Relaxed structures: Ge0.9375Sn0.0625/Si0.3125Ge0.6875 on Si0.375Ge0.625(001)

Each layer is strained to the substrate's lattice, and an alloy is one quasirandom cell.

A superlattice of the two layers (Ge80Si14Sn2), relaxed in r2SCAN:
96
Lattice="7.8743 0 0 0 7.8743 0 0 0 34.1836" pbc="T T T"
Ge 3.938 0.022 0.737
Ge 3.942 3.915 0.705
Ge 7.872 0.003 0.787
Ge 7.867 3.932 0.76
Ge 1.983 3.936 2.143
Ge 1.982 0 2.197
Ge 5.89 0.002 2.2
Ge 5.889 3.935 2.183
Ge 1.985 1.996 3.591
Ge 5.888 1.973 3.627
Ge 1.977 5.876 3.6
Ge 5.893 5.901 3.633
Ge 0.018 1.991 5.005
Ge 0.015 5.882 5.046
Ge 3.918 1.989 5.065
Ge 3.917 5.882 5.067
Ge 0.078 0.024 6.406
Ge -0.001 3.909 6.5
Ge 3.936 3.935 6.544
Ge 3.849 7.873 6.455
Ge 1.943 0.024 7.944
Sn 5.92 0.019 7.966
Ge 1.949 3.919 7.959
Ge 5.925 3.907 7.971
Ge 1.887 5.911 9.347
Ge 1.967 1.972 9.44
Ge 5.999 5.81 9.441
Ge 5.898 2.053 9.537
Ge 0.019 1.99 10.917
Ge 3.912 1.995 10.943
Ge 0.03 5.886 10.906
Sn 3.918 5.891 10.922
Ge 0.003 0.001 12.331
Ge 3.938 0.088 12.438
Ge 0.029 3.938 12.375
Ge 3.912 3.86 12.484
Ge 1.94 0.019 13.822
Ge 5.938 0.019 13.817
Ge 5.938 3.922 13.832
Ge 1.938 3.921 13.875
Ge 5.923 5.915 15.248
Ge 1.93 1.957 15.292
Ge 5.948 1.963 15.28
Ge 1.953 5.919 15.258
Ge 3.94 1.962 16.661
Ge 0.001 5.917 16.729
Ge 3.938 5.915 16.661
Ge 0 1.959 16.765
Ge 3.916 0.003 18.104
Si -0.001 3.941 18.106
Ge 3.941 3.937 18.083
Si 0.021 7.872 18.138
Si 1.953 0.006 19.488
Ge 5.924 0.002 19.501
Ge 1.945 3.932 19.493
Ge 5.932 3.936 19.502
Ge 1.983 1.938 20.915
Ge 5.891 1.966 20.942
Ge 1.965 5.937 20.881
Ge 5.911 5.91 20.926
Si 3.931 1.965 22.317
Ge 0.015 5.938 22.339
Ge 3.924 5.909 22.323
Ge 0.005 1.938 22.36
Ge 3.931 0.03 23.727
Ge 0.011 3.949 23.742
Ge 3.926 3.906 23.723
Si 0.007 7.865 23.748
Ge 5.934 7.849 25.132
Ge 1.94 0.003 25.157
Ge 1.968 3.932 25.182
Ge 5.906 3.96 25.156
Si 1.931 1.963 26.547
Si 1.986 5.91 26.54
Si 5.89 5.915 26.546
Ge 5.946 1.959 26.553
Si 0.033 1.965 27.947
Ge 3.906 1.957 27.893
Ge 0.007 5.908 27.925
Si 3.933 5.917 27.87
Si 0.033 0.024 29.303
Si 0.008 3.911 29.285
Ge 3.932 3.968 29.266
Ge 3.905 7.841 29.3
Ge 5.932 0.005 30.668
Ge 1.947 3.938 30.685
Ge 5.93 3.931 30.672
Si 1.945 7.872 30.685
Ge 1.992 1.939 32.099
Ge 5.881 1.963 32.114
Ge 1.95 5.934 32.086
Ge 5.924 5.91 32.089
Ge 0 1.959 33.521
Si 3.935 1.959 33.507
Ge 3.939 5.916 33.493
Ge 7.872 5.913 33.537
